Relaxed point defects in TiHfMg2O6 (R3)

Each is one defect in a periodic cell, named by the atoms that it adds and removes. Nearby atoms may have rearranged, and its site needn't be the most stable one. Unless it was free, the lattice is the bulk crystal's, which may come from another functional.

One O vacancy (Hf8Mg16O47Ti8), relaxed in r2SCAN+U:
79
Lattice="5.1853 8.9812 0 5.1853 -8.9812 0 0 5.9874 -9.3131" pbc="T T T"
Mg 5.136 9.072 -9.085
Mg 5.187 0.004 -9.043
Mg 2.594 4.508 -9.036
Mg 7.766 4.494 -9.032
O 3.46 6.196 -8.167
O 6.148 -1.606 -8.134
O 3.228 -0.081 -8.15
O 6.085 1.649 -8.133
O 3.574 2.862 -8.133
O 8.766 2.875 -8.135
O 5.897 4.394 -8.141
O 0.686 4.451 -8.138
O 8.659 6.168 -8.139
O 3.285 8.949 -8.146
O 6.079 10.662 -8.146
Ti 5.174 -2.983 -7.303
Ti 2.577 1.488 -7.307
Ti 7.771 1.498 -7.297
Ti 5.159 5.92 -7.277
Hf 5.181 2.973 -6.66
Hf 2.599 7.476 -6.679
Hf 5.179 11.982 -6.664
Hf 7.774 7.464 -6.633
O 4.424 -1.67 -5.865
O 7.004 0.172 -5.878
O 4.113 1.457 -5.885
O 1.832 2.821 -5.877
O 7.015 2.819 -5.865
O 9.592 4.667 -5.87
O 1.534 5.976 -5.877
O 4.424 7.321 -5.882
O 6.976 9.143 -5.895
O 4.123 10.473 -5.874
O 4.43 4.626 -5.817
O 6.738 5.969 -5.847
Mg 5.192 -0.006 -4.986
Mg 2.593 4.485 -4.991
Mg 7.777 4.481 -4.982
Mg 5.171 8.976 -5.004
Mg 5.191 -2.998 -4.383
Mg 2.589 1.491 -4.392
Mg 7.779 1.492 -4.39
Mg 5.197 5.984 -4.393
O 6.182 -4.612 -3.482
O 3.298 -3.046 -3.464
O 6.09 -1.319 -3.471
O 3.585 -0.119 -3.479
O 8.767 -0.118 -3.478
O 0.695 1.449 -3.49
O 5.881 1.448 -3.479
O 3.498 3.158 -3.473
O 8.684 3.162 -3.47
O 6.189 4.367 -3.467
O 3.287 5.945 -3.48
O 6.096 7.655 -3.482
Ti 5.19 2.994 -2.654
Ti 5.189 -5.989 -2.649
Ti 2.599 -1.497 -2.642
Ti 7.781 -1.5 -2.645
Hf 5.185 0.005 -2
Hf 2.59 4.493 -2.011
Hf 7.78 4.496 -1.996
Hf 5.195 8.978 -2.024
O 4.431 -4.657 -1.21
O 7.004 -2.814 -1.225
O 4.127 -1.503 -1.215
O 1.837 -0.162 -1.227
O 7.01 -0.144 -1.194
O 4.425 1.686 -1.203
O 9.62 1.675 -1.227
O 1.539 2.984 -1.22
O 6.717 2.983 -1.2
O 4.432 4.355 -1.232
O 7.003 6.169 -1.214
O 4.117 7.492 -1.216
Mg 7.837 1.505 -0.37
Mg 5.191 -2.989 -0.324
Mg 2.595 1.492 -0.33
Mg 5.183 6.019 -0.333
